Relaxed structures from a DFT study of C on N's site in YAl3N4 (Cm)

They can include metastable forms and reference structures, such as a clean host or a free molecule. Learned potentials proposed many of the starting structures, and made any amorphous part.

A periodic cell (Al27CN35Y9, charge +2, atomic moments summing to 0.6 μB), relaxed in r2SCAN:
72
Lattice="0 -9.8123 0 9.1326 0 5.0285 -8.6343 -4.9061 5.0669" pbc="T T T"
N 0.12 -8.177 1.342
N 0.148 -4.91 1.417
N 0.125 -1.636 1.354
N 2.698 -9.826 1.674
Al 1.768 -8.058 2.148
Al 1.862 -4.908 2.129
Al 1.762 -1.761 2.179
Al -1.335 -8.159 2.512
Al -1.355 -4.91 2.507
Al -1.332 -1.651 2.523
N 4.765 -4.908 3.407
N -1.202 -9.809 3.453
N 4.858 -8.15 3.453
N -1.292 -6.534 3.547
N 4.859 -1.683 3.503
N -1.295 -3.289 3.555
N -4.589 -6.574 3.866
N -4.579 -3.216 3.869
N -4.595 -9.802 3.952
N 1.27 -8.158 3.98
N 1.281 -4.909 3.995
N 1.248 -1.667 3.997
Al -5.407 -4.89 4.063
Al -5.479 -11.428 4.432
Al -5.483 -8.181 4.439
Al 0.391 -9.812 4.49
Al 6.397 -8.063 4.548
Al 0.374 -6.534 4.503
Al 6.376 -4.906 4.456
Al 0.369 -3.289 4.515
Al 6.402 -1.762 4.574
Y 9.114 -9.817 5.032
Y 3.254 -8.178 4.982
Y 3.247 -4.903 5.027
Y 3.236 -1.625 4.997
Y -8.563 -11.415 5.077
Y -2.678 -9.793 5.057
Y -8.553 -8.21 5.085
Y -2.795 -6.373 5.22
Y -2.797 -3.413 5.211
C -4.761 -5.024 6.196
N 3.388 -9.804 6.348
N -2.541 -11.499 6.361
N -2.546 -8.097 6.377
N 3.405 -6.557 6.355
N 3.4 -3.252 6.359
N -5.801 -11.458 6.54
N 0.109 -9.806 6.504
N 6.086 -8.182 6.487
N 0.143 -6.552 6.526
N 6.054 -4.901 6.474
N 0.138 -3.26 6.533
N 6.094 -1.627 6.503
N -5.808 -8.167 6.552
Al -0.83 -11.435 7.135
Al 5.092 -9.807 7.111
Al -0.83 -8.178 7.141
Al 5.137 -6.569 7.068
Al -0.625 -4.909 7.135
Al 5.133 -3.229 7.075
Al -4.008 -11.443 7.505
Al 1.904 -9.803 7.468
Al -4.015 -8.171 7.517
Al 1.926 -6.581 7.466
Al 1.919 -3.22 7.469
Al -3.258 -4.928 7.909
N 1.98 -4.898 8.44
N 2.034 -11.426 8.466
N 2.035 -8.182 8.468
N -1.495 -4.911 8.916
N -1.347 -11.42 9.006
N -1.335 -8.209 9.016

A periodic cell (Al27CN35Y9, charge +5), relaxed in r2SCAN:
72
Lattice="0 -9.8123 0 9.1326 0 5.0285 -8.6343 -4.9061 5.0669" pbc="T T T"
N 0.073 -8.116 1.269
N 0.1 -1.596 1.26
N 0.114 -4.866 1.36
Al 1.742 -8.068 2.026
Al 1.788 -1.636 2.021
Al 1.815 -4.889 2.083
Al -1.369 -4.875 2.447
Al 4.168 -9.545 2.463
Al -1.345 -8.132 2.464
Al -1.333 -1.647 2.455
N 5.033 -1.33 3.26
N -1.191 -9.807 3.354
N 4.61 -8.064 3.43
N 4.712 -4.832 3.376
N -1.327 -6.51 3.496
N -1.276 -3.236 3.501
N -4.579 -9.817 3.908
N 1.229 -8.16 3.855
N 1.274 -4.898 3.941
N 1.364 -1.626 3.893
N -4.642 -6.498 3.983
N -4.582 -3.314 4.005
Al 0.416 -9.823 4.389
Al -5.47 -8.2 4.417
Al 0.374 -6.538 4.397
Al -5.597 -4.884 4.419
Al 6.326 -4.878 4.432
Al 0.426 -3.243 4.405
Al -5.481 -11.436 4.467
Al 6.092 -7.82 4.56
Al 6.434 -1.87 4.615
Y 3.365 -1.668 4.907
Y -2.642 -9.827 4.966
Y 8.863 -9.753 5.045
Y -8.539 -8.185 5.013
Y 3.213 -4.91 5.022
Y 3.061 -8.156 5.074
Y -2.75 -6.4 5.152
Y -2.638 -3.413 5.197
N -2.606 -11.506 6.34
N 3.365 -9.894 6.272
N -2.545 -8.114 6.311
N 3.4 -3.233 6.349
N 0.1 -9.84 6.444
N 6.034 -8.177 6.432
N 0.228 -6.632 6.396
N 3.434 -6.526 6.383
N -5.914 -4.855 6.433
N 0.118 -3.243 6.422
N 6.054 -1.651 6.45
N -5.852 -11.404 6.481
N -5.823 -8.144 6.481
N 6.039 -4.891 6.459
Al -0.87 -11.435 7.082
Al 5.055 -9.82 7.071
Al -0.803 -8.212 7.062
Al 5.106 -6.494 7.143
Al 5.089 -3.297 7.148
Al -0.001 -4.955 7.165
Al -4.082 -8.292 7.299
Al 1.94 -12.962 7.443
Al -4.128 -11.359 7.423
Al 1.901 -9.868 7.427
Al 1.989 -6.645 7.481
C -2.583 -5.477 7.739
N 1.708 -4.903 8.342
N 2.069 -8.243 8.412
N 2.038 -11.435 8.472
N -1.498 -5.244 8.476
N -1.452 -11.424 8.948
N -1.364 -8.234 8.954
Y 0.499 -11.37 10.042

A periodic cell (Al27CN35Y9, charge +5), relaxed in HSE06:
72
Lattice="0 -9.8123 0 9.1326 0 5.0285 -8.6343 -4.9061 5.0669" pbc="T T T"
Y -0.075 -9.812 0.101
N 0.143 -8.147 1.363
N 0.16 -4.911 1.415
N 0.135 -1.669 1.357
N 2.744 -9.852 1.643
Al 1.867 -4.903 2.135
Al 1.714 -7.897 2.223
Al 1.717 -1.895 2.213
Al -1.318 -8.162 2.524
Al -1.335 -4.906 2.498
Al -1.32 -1.652 2.522
Al 5.311 -9.808 3.129
N -1.171 -9.812 3.437
Al -5.52 -4.908 3.436
N 4.745 -4.906 3.431
N 4.838 -8.115 3.493
N 4.845 -1.694 3.481
N -1.307 -6.536 3.552
N -1.309 -3.277 3.552
N -4.586 -9.81 3.929
N -4.576 -6.506 3.928
N -4.583 -3.297 3.919
N 1.307 -8.131 4.023
N 1.286 -4.905 4.012
N 1.304 -1.676 4.017
Al -5.479 -11.445 4.419
Al -5.476 -8.174 4.422
Al 0.421 -9.812 4.491
Al 0.365 -6.521 4.506
Al 6.368 -4.905 4.452
Al 0.364 -3.287 4.502
Al 6.419 -1.832 4.547
Al 6.416 -7.977 4.552
Y -2.671 -9.817 5.021
Y -8.561 -11.403 5.07
Y -8.558 -8.227 5.071
Y 3.27 -8.112 5.071
Y 3.246 -4.907 5.053
Y 3.27 -1.699 5.058
Y -2.758 -6.418 5.186
Y -2.772 -3.399 5.176
N -2.581 -11.52 6.342
N 3.396 -9.816 6.306
N -2.58 -8.117 6.341
C -4.764 -4.9 6.377
N 0.099 -9.812 6.483
N 6.109 -8.185 6.469
N 0.084 -6.574 6.481
N 3.421 -6.47 6.51
N 6.08 -4.905 6.486
N 3.42 -3.339 6.498
N 0.09 -3.235 6.479
N 6.108 -1.627 6.467
N -5.803 -11.443 6.555
N -5.807 -8.18 6.554
Al -0.862 -11.415 7.114
Al 5.099 -9.813 7.097
Al -0.861 -8.213 7.116
Al 5.223 -6.584 7.106
Al 5.219 -3.225 7.099
Al -0.151 -4.903 7.338
Al 1.833 -12.928 7.424
Al 1.902 -9.812 7.448
Al 1.83 -6.693 7.428
Al -4.034 -11.414 7.495
Al -4.037 -8.214 7.492
N 1.673 -4.904 8.281
N 2.027 -11.41 8.46
N 2.029 -8.213 8.459
N -1.503 -4.904 8.788
N -1.333 -11.39 8.987
N -1.33 -8.233 8.988

A periodic cell (Al27CN35Y9, charge +4, net moment 1 μB), relaxed in HSE06:
72
Lattice="0 -9.8123 0 9.1326 0 5.0285 -8.6343 -4.9061 5.0669" pbc="T T T"
Y 0.034 -9.814 0.105
N 0.116 -8.128 1.367
N 0.152 -4.911 1.422
N 0.106 -1.691 1.364
N 2.606 -9.841 1.613
Al 1.862 -4.904 2.143
Al 1.692 -7.894 2.226
Al 1.691 -1.904 2.219
Al -1.34 -8.159 2.529
Al -1.342 -4.907 2.52
Al -1.342 -1.658 2.531
N -1.17 -9.813 3.443
N 4.904 -8.158 3.445
N 4.745 -4.904 3.44
N 4.903 -1.65 3.445
N -1.315 -6.538 3.572
Al -5.514 -4.904 3.566
N -1.32 -3.281 3.576
N -4.594 -9.809 3.938
N -4.603 -6.52 3.906
N -4.608 -3.282 3.901
N 1.303 -8.133 4.026
N 1.271 -4.905 4.015
N 1.298 -1.678 4.023
Al -5.488 -11.439 4.421
Al -5.486 -8.179 4.423
Al 0.418 -9.813 4.5
Al 0.356 -6.526 4.525
Al 6.363 -4.905 4.468
Al 0.353 -3.286 4.524
Al 6.443 -8.025 4.568
Al 6.443 -1.787 4.568
Y -2.672 -9.812 5.023
Y 3.31 -8.157 4.999
Y 3.305 -1.662 4.997
Y -8.571 -11.397 5.067
Y -8.57 -8.235 5.068
Y 3.232 -4.909 5.051
Y -2.784 -6.398 5.214
Y -2.799 -3.41 5.217
N -2.566 -11.499 6.345
N 3.387 -9.817 6.308
N -2.567 -8.123 6.344
C -4.92 -4.89 6.278
N 3.419 -6.531 6.426
N 3.418 -3.289 6.426
N 0.101 -9.81 6.494
N 6.091 -8.186 6.486
N 0.112 -6.582 6.502
N 6.069 -4.906 6.496
N 0.116 -3.228 6.502
N 6.09 -1.628 6.489
N -5.803 -11.446 6.571
N -5.807 -8.176 6.571
Al -0.857 -11.418 7.125
Al 5.085 -9.813 7.103
Al -0.858 -8.205 7.126
Al 5.187 -6.585 7.09
Al 5.186 -3.226 7.088
Al -0.212 -4.904 7.327
Al 1.86 -12.931 7.407
Al 1.903 -9.811 7.443
Al 1.86 -6.692 7.406
Al -4.004 -11.424 7.511
Al -4.006 -8.197 7.509
Al -3.136 -4.905 8.011
N 1.738 -4.905 8.271
N 2.026 -11.412 8.464
N 2.028 -8.21 8.464
N -1.408 -4.905 8.912
N -1.342 -11.395 9.002
N -1.341 -8.228 9.002

A periodic cell (Al27CN35Y9, charge +3), relaxed in HSE06:
72
Lattice="0 -9.8123 0 9.1326 0 5.0285 -8.6343 -4.9061 5.0669" pbc="T T T"
Y 0.023 -9.812 0.017
N 0.115 -8.153 1.345
N 0.106 -1.662 1.342
N 0.157 -4.909 1.411
N 2.633 -9.832 1.647
Al 1.866 -4.904 2.138
Al 1.681 -7.902 2.217
Al 1.678 -1.899 2.211
Al -1.34 -8.165 2.517
Al -1.338 -4.907 2.516
Al -1.342 -1.65 2.52
N 4.753 -4.904 3.431
N -1.184 -9.812 3.452
N 4.891 -8.16 3.454
N 4.889 -1.647 3.456
N -1.293 -6.538 3.562
N -1.296 -3.28 3.565
Al -5.431 -4.906 3.809
N -4.599 -9.811 3.948
N -4.572 -6.556 3.897
N -4.577 -3.253 3.893
N 1.284 -8.139 4.015
N 1.284 -4.906 4.007
N 1.277 -1.672 4.01
Al -5.488 -11.439 4.421
Al -5.488 -8.183 4.423
Al 0.402 -9.813 4.5
Al 0.367 -6.523 4.531
Al 6.364 -4.905 4.468
Al 0.365 -3.29 4.53
Al 6.425 -8.047 4.575
Al 6.423 -1.763 4.576
Y -2.678 -9.812 5.037
Y 3.29 -8.174 4.987
Y 3.246 -4.909 5.047
Y 3.283 -1.646 4.986
Y -8.57 -11.408 5.064
Y -8.57 -8.222 5.064
Y -2.759 -6.396 5.215
Y -2.769 -3.406 5.215
C -4.929 -4.903 6.219
N 3.39 -9.817 6.323
N -2.548 -11.496 6.357
N -2.551 -8.123 6.355
N 3.413 -6.56 6.38
N 3.413 -3.26 6.377
N 0.11 -9.81 6.502
N 6.087 -8.185 6.499
N 0.127 -6.563 6.517
N 6.065 -4.907 6.493
N 0.131 -3.247 6.518
N 6.086 -1.63 6.501
N -5.805 -11.451 6.571
N -5.809 -8.171 6.571
Al -0.839 -11.428 7.134
Al 5.086 -9.814 7.107
Al -0.841 -8.194 7.134
Al 5.157 -6.582 7.076
Al -0.599 -4.904 7.143
Al 5.156 -3.231 7.075
Al 1.886 -6.612 7.437
Al 1.887 -3.199 7.437
Al -3.99 -11.438 7.524
Al 1.913 -9.812 7.453
Al -3.993 -8.182 7.523
Al -3.122 -4.904 7.931
N 1.926 -4.906 8.377
N 2.029 -11.432 8.464
N 2.03 -8.191 8.463
N -1.345 -11.405 9.011
N -1.346 -8.217 9.011
N -1.444 -4.904 8.962

A periodic cell (Al27CN35Y9, charge +2, net moment 1 μB), relaxed in HSE06:
72
Lattice="0 -9.8123 0 9.1326 0 5.0285 -8.6343 -4.9061 5.0669" pbc="T T T"
N 0.111 -8.234 1.283
N 0.11 -1.6 1.283
N 0.122 -4.917 1.387
Al 1.817 -8.194 2.048
Al 1.817 -1.636 2.047
Al 1.843 -4.915 2.092
Al -1.332 -8.183 2.471
Al -1.362 -4.919 2.483
Al -1.332 -1.655 2.47
Al 4.387 -9.824 2.596
N -1.239 -9.825 3.427
N 4.721 -4.919 3.408
N 4.601 -8.14 3.475
N -1.288 -6.558 3.518
N -1.288 -3.281 3.518
N 4.602 -1.699 3.472
N 1.256 -8.194 3.893
N 1.256 -1.633 3.893
N -4.589 -9.821 3.958
N -4.575 -6.521 4.043
N 1.304 -4.913 3.966
N -4.578 -3.307 4.041
Al 0.382 -9.821 4.419
Al 6.204 -8.037 4.446
Al 0.408 -6.567 4.41
Al 6.339 -4.915 4.44
Al 0.408 -3.262 4.411
Al 6.206 -1.795 4.444
Al -5.476 -11.452 4.502
Al -5.475 -8.19 4.502
Al -5.563 -4.915 4.516
Y 8.828 -9.822 4.97
Y 3.119 -11.49 5.099
Y -8.602 -11.444 5.077
Y -2.684 -9.823 5.054
Y -8.601 -8.201 5.077
Y 3.118 -8.152 5.101
Y 3.252 -4.915 5.065
Y -2.675 -6.411 5.244
Y -2.679 -3.421 5.241
N -2.563 -11.514 6.386
N 3.373 -9.822 6.373
N 6.065 -8.194 6.444
N -2.563 -8.133 6.385
N 0.26 -6.624 6.448
N 3.426 -6.526 6.44
N 3.426 -3.303 6.439
N 0.261 -3.208 6.448
N 6.067 -1.636 6.444
N -5.839 -11.453 6.511
N 0.118 -9.822 6.498
N -5.839 -8.189 6.51
N -5.81 -4.915 6.534
N 6.061 -4.915 6.492
Al -0.305 -4.916 6.979
Al -0.819 -11.445 7.118
Al 5.083 -9.821 7.103
Al -0.818 -8.2 7.117
Al 5.123 -6.532 7.173
C -2.268 -4.916 7.18
Al 5.123 -3.298 7.173
Al -4.098 -11.443 7.49
Al 1.92 -9.825 7.521
Al -4.098 -8.208 7.488
Al 1.972 -6.592 7.55
Al 1.972 -3.245 7.549
N 2.04 -11.445 8.509
N 2.041 -8.205 8.509
N -1.628 -4.913 8.494
N 1.858 -4.919 8.527
N -1.399 -11.456 8.981
N -1.398 -8.186 8.98

A periodic cell (Al27CN35Y9, charge +1), relaxed in HSE06:
72
Lattice="0 -9.8123 0 9.1326 0 5.0285 -8.6343 -4.9061 5.0669" pbc="T T T"
N 0.115 -8.234 1.28
N 0.114 -1.6 1.279
N 0.121 -4.916 1.377
Al 1.824 -8.201 2.045
Al 1.823 -1.631 2.045
Al 1.843 -4.916 2.084
Al -1.333 -8.181 2.461
Al -1.359 -4.92 2.487
Al -1.333 -1.657 2.461
Al 4.436 -9.827 2.563
N -1.226 -9.825 3.418
N 4.71 -4.92 3.419
N 4.582 -8.129 3.474
N -1.275 -6.559 3.51
N -1.273 -3.282 3.51
N 4.581 -1.714 3.476
N 1.261 -8.195 3.892
N 1.261 -1.634 3.893
N -4.606 -9.821 3.951
N -4.579 -6.524 4.042
N 1.307 -4.915 3.956
N -4.583 -3.306 4.042
Al 0.387 -9.821 4.418
Al 6.226 -8.086 4.386
Al 0.41 -6.568 4.409
Al 6.334 -4.915 4.435
Al 0.411 -3.263 4.41
Al 6.227 -1.745 4.383
Al -5.482 -11.458 4.496
Al -5.48 -8.184 4.498
Al -5.555 -4.916 4.52
Y -2.692 -9.822 5.027
Y 8.833 -9.822 4.951
Y 3.125 -11.488 5.101
Y -8.613 -11.448 5.073
Y -8.613 -8.198 5.071
Y 3.125 -8.149 5.1
Y 3.247 -4.913 5.071
Y -2.669 -6.43 5.267
Y -2.672 -3.396 5.261
N -2.567 -11.471 6.388
N 3.373 -9.819 6.375
N -2.568 -8.174 6.387
N 6.065 -8.195 6.444
N 0.266 -6.619 6.445
N 3.423 -6.524 6.444
N 3.422 -3.302 6.444
N 0.265 -3.214 6.446
N 6.066 -1.634 6.445
N -5.841 -11.452 6.506
N 0.127 -9.822 6.494
N -5.841 -8.192 6.506
N -5.811 -4.917 6.535
N 6.062 -4.914 6.494
Al -0.41 -4.916 6.949
Al -0.824 -11.444 7.114
Al 5.087 -9.82 7.094
Al -0.825 -8.199 7.113
C -2.306 -4.923 7.074
Al 5.125 -6.537 7.174
Al 5.124 -3.291 7.173
Al -4.096 -11.44 7.494
Al 1.918 -9.823 7.52
Al -4.097 -8.211 7.494
Al 1.959 -6.579 7.546
Al 1.958 -3.259 7.546
N 2.03 -11.449 8.506
N 2.033 -8.2 8.506
N -1.661 -4.913 8.541
N 1.879 -4.919 8.543
N -1.403 -11.453 8.972
N -1.403 -8.189 8.971

A periodic cell (Al27CN35Y9, charge -1), relaxed in HSE06:
72
Lattice="0 -9.8123 0 9.1326 0 5.0285 -8.6343 -4.9061 5.0669" pbc="T T T"
Y 0.007 -3.272 0.003
N 0.143 -8.183 1.331
N 0.161 -4.908 1.337
N 0.143 -1.632 1.33
Al 1.842 -8.182 2.088
Al 1.862 -4.906 2.087
Al 1.842 -1.629 2.087
Al -1.327 -8.182 2.452
Al -1.312 -4.909 2.467
Al -1.327 -1.635 2.452
N -1.209 -9.815 3.447
N -1.177 -6.549 3.418
N 4.708 -4.909 3.441
N -1.177 -3.267 3.417
N 4.694 -8.177 3.459
N 4.692 -1.643 3.459
N -4.629 -9.81 3.982
N 1.288 -8.178 3.955
N -4.657 -6.553 3.954
N 1.3 -4.904 3.957
N -4.656 -3.257 3.954
N 1.288 -1.63 3.954
Al 6.321 -8.188 4.447
Al 6.321 -1.621 4.446
Al -5.521 -11.445 4.485
Al 0.401 -9.811 4.469
Al -5.523 -8.177 4.485
Al 0.404 -6.538 4.476
Al -5.487 -4.905 4.506
Al 6.325 -4.905 4.457
Al 0.404 -3.271 4.476
Y -2.707 -13.03 5.002
Y 3.205 -11.441 5.05
Y 3.206 -8.184 5.049
Y -2.708 -6.594 5.003
Y 3.221 -4.906 5.043
Y -8.627 -11.448 5.07
Y -2.698 -9.817 5.07
C -2.589 -4.907 6.289
N -2.555 -11.431 6.423
N 3.361 -9.812 6.399
N -2.556 -8.199 6.421
N 3.368 -6.544 6.375
N 3.369 -3.269 6.376
N -5.816 -11.451 6.532
N 0.115 -9.811 6.517
N -5.815 -8.173 6.532
N 6.029 -8.18 6.51
N 0.158 -6.56 6.518
N -5.87 -4.905 6.536
N 6.034 -4.905 6.506
N 0.158 -3.25 6.519
N 6.03 -1.63 6.508
Al -0.851 -11.457 7.143
Al 5.067 -9.812 7.137
Al -0.853 -8.165 7.142
Al 5.064 -6.544 7.126
Al -0.867 -4.905 7.09
Al 5.065 -3.267 7.126
Al -4.03 -11.461 7.523
Al 1.877 -9.815 7.503
Al -4.031 -8.17 7.522
Al 1.901 -6.544 7.504
Al -4.059 -4.91 7.47
Al 1.901 -3.273 7.504
N 1.999 -11.445 8.493
N 1.998 -8.184 8.493
N 2.027 -4.908 8.487
N -1.418 -11.449 9.022
N -1.419 -8.172 9.022
N -1.407 -4.903 9.018
Y 0.525 -4.907 10.078

A periodic cell (Al27CN35Y9, net moment 1 μB), relaxed in HSE06:
72
Lattice="0 -9.8123 0 9.1326 0 5.0285 -8.6343 -4.9061 5.0669" pbc="T T T"
N 0.136 -8.159 1.341
N 0.151 -4.9 1.331
N 0.136 -1.646 1.346
Al 1.831 -8.16 2.093
Al 1.854 -4.901 2.081
Al 1.833 -1.643 2.093
Al -1.338 -8.179 2.447
Al -1.323 -4.903 2.448
Al -1.342 -1.63 2.451
N -1.219 -9.809 3.445
N 4.698 -8.179 3.444
N -1.2 -6.54 3.426
N 4.712 -4.907 3.416
N -1.21 -3.264 3.436
N 4.705 -1.632 3.434
N -4.62 -9.809 3.98
N 1.285 -8.171 3.961
N -4.649 -6.545 3.951
N 1.289 -4.899 3.953
N -4.63 -3.263 3.964
N 1.29 -1.631 3.963
Al 6.323 -4.903 4.444
Al -5.517 -11.443 4.487
Al 0.397 -9.809 4.467
Al -5.524 -8.183 4.483
Al 6.329 -8.187 4.453
Al 0.402 -6.534 4.471
Al -5.511 -4.904 4.483
Al 0.403 -3.266 4.47
Al 6.332 -1.619 4.451
Y 3.218 -11.447 5.048
Y -2.717 -6.578 4.978
Y 3.22 -4.904 5.027
Y -2.703 -3.301 5.019
Y -8.588 -14.716 5.09
Y -2.696 -9.831 5.072
Y 3.207 -8.179 5.051
N -2.563 -11.49 6.392
N 3.357 -9.815 6.391
N -2.559 -8.168 6.388
N 3.364 -6.535 6.369
C -2.565 -4.945 6.415
N 3.368 -3.275 6.375
N -5.818 -11.446 6.53
N 0.099 -9.815 6.514
N -5.817 -8.17 6.527
N 6.023 -8.175 6.502
N 0.147 -6.555 6.523
N -5.878 -4.9 6.532
N 6.034 -4.903 6.496
N 0.141 -3.26 6.52
N 6.024 -1.63 6.499
Al -0.858 -11.459 7.139
Al 5.064 -9.809 7.134
Al -0.855 -8.171 7.136
Al 5.063 -6.537 7.109
Al 5.069 -3.268 7.119
Al -0.758 -4.907 7.166
Al -4.04 -11.459 7.508
Al 1.876 -9.817 7.499
Al -4.037 -8.171 7.502
Al 1.905 -6.548 7.502
Al -4.148 -4.901 7.525
Al 1.904 -3.267 7.501
N 2.005 -11.448 8.49
N 2.001 -8.185 8.487
N 2.009 -4.906 8.48
N -1.426 -11.448 9.008
N -1.427 -8.17 9.006
N -1.377 -4.902 9.043
Y 0.5 -11.442 10.087
Y 0.499 -8.173 10.087

A periodic cell (Al27CN35Y9, charge +5), relaxed in DD-RSH-CAM:
72
Lattice="0 -9.8123 0 9.1326 0 5.0285 -8.6343 -4.9061 5.0669" pbc="T T T"
Y -0.06 -9.812 0.101
N 0.138 -8.144 1.362
N 0.16 -4.91 1.413
N 0.131 -1.67 1.357
N 2.73 -9.853 1.659
Al 1.862 -4.903 2.137
Al 1.703 -7.89 2.227
Al 1.706 -1.9 2.216
Al -1.317 -8.161 2.525
Al -1.331 -4.906 2.5
Al -1.319 -1.653 2.523
Al 5.333 -9.809 3.148
N -1.175 -9.812 3.439
Al -5.52 -4.908 3.436
N 4.753 -4.906 3.43
N 4.852 -8.119 3.501
N 4.858 -1.691 3.489
N -1.303 -6.535 3.556
N -1.305 -3.278 3.555
N -4.584 -9.81 3.928
N -4.581 -6.508 3.915
N -4.588 -3.295 3.907
N 1.301 -8.13 4.023
N 1.283 -4.904 4.013
N 1.298 -1.676 4.017
Al -5.482 -11.443 4.406
Al -5.479 -8.177 4.408
Al 6.371 -4.905 4.449
Al 0.414 -9.811 4.489
Al 0.364 -6.52 4.51
Al 0.364 -3.287 4.507
Al 6.42 -7.971 4.56
Al 6.422 -1.838 4.554
Y -2.671 -9.818 5.026
Y 3.246 -4.907 5.045
Y -8.56 -11.402 5.068
Y -8.557 -8.227 5.069
Y 3.267 -8.117 5.064
Y 3.267 -1.694 5.052
Y -2.769 -6.424 5.171
Y -2.782 -3.394 5.161
N -2.582 -11.526 6.34
N 3.394 -9.816 6.305
N -2.581 -8.111 6.339
C -4.785 -4.902 6.394
N 0.092 -9.812 6.484
N 6.108 -8.181 6.474
N 0.091 -6.573 6.487
N 3.419 -6.473 6.496
N 6.079 -4.905 6.489
N 3.419 -3.336 6.484
N 0.096 -3.235 6.484
N 6.107 -1.63 6.472
N -5.804 -11.444 6.568
N -5.809 -8.179 6.567
Al -0.865 -11.418 7.115
Al 5.096 -9.813 7.095
Al -0.864 -8.209 7.117
Al 5.215 -6.584 7.097
Al 5.211 -3.225 7.091
Al -0.14 -4.903 7.341
Al 1.841 -12.927 7.418
Al 1.903 -9.813 7.446
Al 1.838 -6.695 7.422
Al -4.027 -11.417 7.5
Al -4.029 -8.212 7.496
N 1.682 -4.905 8.275
N 2.028 -11.41 8.456
N 2.03 -8.213 8.455
N -1.49 -4.903 8.797
N -1.332 -11.389 8.988
N -1.329 -8.234 8.989

A periodic cell (Al27CN35Y9, charge +4, net moment 1 μB), relaxed in DD-RSH-CAM:
72
Lattice="0 -9.8123 0 9.1326 0 5.0285 -8.6343 -4.9061 5.0669" pbc="T T T"
Y 0.039 -9.814 0.107
N 0.111 -8.126 1.366
N 0.152 -4.911 1.42
N 0.101 -1.693 1.363
N 2.581 -9.84 1.63
Al 1.857 -4.903 2.144
Al 1.682 -7.889 2.23
Al 1.68 -1.909 2.223
Al -1.338 -8.158 2.53
Al -1.338 -4.907 2.522
Al -1.341 -1.659 2.532
N -1.173 -9.813 3.444
N 4.754 -4.905 3.439
N 4.914 -8.161 3.453
N 4.913 -1.649 3.452
N -1.311 -6.537 3.575
Al -5.513 -4.904 3.571
N -1.316 -3.281 3.578
N -4.592 -9.809 3.937
N -4.605 -6.521 3.897
N -4.611 -3.282 3.891
N 1.296 -8.132 4.026
N 1.27 -4.905 4.017
N 1.291 -1.679 4.023
Al -5.489 -11.438 4.406
Al -5.488 -8.181 4.409
Al 0.412 -9.813 4.497
Al 0.356 -6.525 4.528
Al 6.366 -4.905 4.465
Al 0.354 -3.287 4.527
Al 6.446 -8.019 4.573
Al 6.445 -1.791 4.571
Y -2.671 -9.813 5.027
Y 3.307 -8.162 4.993
Y 3.234 -4.909 5.043
Y 3.302 -1.657 4.99
Y -8.569 -11.397 5.065
Y -8.568 -8.236 5.066
Y -2.79 -6.404 5.203
Y -2.805 -3.406 5.205
N -2.565 -11.505 6.344
N 3.387 -9.817 6.306
N -2.566 -8.119 6.343
C -4.952 -4.89 6.296
N 3.418 -6.533 6.415
N 3.417 -3.286 6.414
N 0.098 -9.81 6.495
N 6.091 -8.183 6.49
N 0.119 -6.58 6.507
N 6.068 -4.906 6.498
N 0.123 -3.229 6.507
N 6.09 -1.631 6.491
N -5.805 -11.447 6.584
N -5.809 -8.175 6.584
Al -0.858 -11.421 7.125
Al 5.084 -9.813 7.1
Al -0.859 -8.202 7.126
Al 5.18 -6.585 7.082
Al 5.179 -3.226 7.08
Al -0.2 -4.904 7.331
Al 1.867 -12.931 7.402
Al 1.906 -9.812 7.441
Al 1.868 -6.692 7.402
Al -3.995 -11.428 7.516
Al -3.998 -8.195 7.513
Al -3.119 -4.905 8.024
N 1.746 -4.906 8.269
N 2.027 -11.413 8.46
N 2.03 -8.21 8.46
N -1.401 -4.905 8.916
N -1.339 -11.394 9.003
N -1.339 -8.228 9.003

A periodic cell (Al27CN35Y9, charge +3), relaxed in DD-RSH-CAM:
72
Lattice="0 -9.8123 0 9.1326 0 5.0285 -8.6343 -4.9061 5.0669" pbc="T T T"
Y 0.028 -9.812 0.017
N 0.11 -8.151 1.344
N 0.101 -1.665 1.34
N 0.156 -4.909 1.408
N 2.604 -9.831 1.662
Al 1.861 -4.904 2.139
Al 1.671 -7.898 2.22
Al 1.667 -1.903 2.214
Al -1.338 -8.164 2.516
Al -1.333 -4.907 2.517
Al -1.341 -1.651 2.519
N 4.761 -4.904 3.434
N -1.185 -9.812 3.452
N 4.901 -8.162 3.46
N 4.898 -1.646 3.461
N -1.289 -6.538 3.563
N -1.292 -3.279 3.566
Al -5.428 -4.906 3.803
N -4.597 -9.811 3.945
N -4.571 -6.554 3.892
N -4.577 -3.255 3.887
N 1.28 -8.138 4.015
N 1.283 -4.906 4.008
N 1.273 -1.673 4.01
Al -5.488 -11.439 4.407
Al -5.488 -8.183 4.409
Al 0.399 -9.812 4.497
Al 0.367 -6.523 4.533
Al 6.368 -4.905 4.466
Al 0.365 -3.29 4.532
Al 6.427 -8.044 4.579
Al 6.425 -1.766 4.578
Y -2.678 -9.813 5.038
Y 3.289 -8.175 4.983
Y 3.247 -4.909 5.043
Y 3.282 -1.644 4.982
Y -8.568 -11.407 5.062
Y -8.568 -8.222 5.062
Y -2.76 -6.403 5.207
Y -2.77 -3.399 5.205
C -4.966 -4.903 6.234
N 3.39 -9.817 6.321
N -2.549 -11.498 6.357
N -2.551 -8.123 6.355
N 3.412 -6.56 6.373
N 3.412 -3.259 6.37
N 0.107 -9.81 6.504
N 6.086 -8.182 6.502
N 0.131 -6.563 6.521
N 6.066 -4.907 6.495
N 0.135 -3.247 6.521
N 6.085 -1.633 6.503
N -5.808 -11.452 6.584
N -5.812 -8.17 6.584
Al -0.841 -11.43 7.134
Al 5.084 -9.814 7.104
Al -0.844 -8.192 7.135
Al 5.153 -6.582 7.072
Al -0.59 -4.904 7.145
Al 5.152 -3.231 7.071
Al 1.891 -6.611 7.434
Al 1.893 -3.2 7.434
Al -3.982 -11.44 7.53
Al 1.917 -9.813 7.451
Al -3.984 -8.181 7.528
Al -3.106 -4.904 7.943
N 1.931 -4.906 8.375
N 2.031 -11.433 8.46
N 2.032 -8.191 8.459
N -1.343 -11.404 9.013
N -1.344 -8.217 9.012
N -1.437 -4.903 8.965
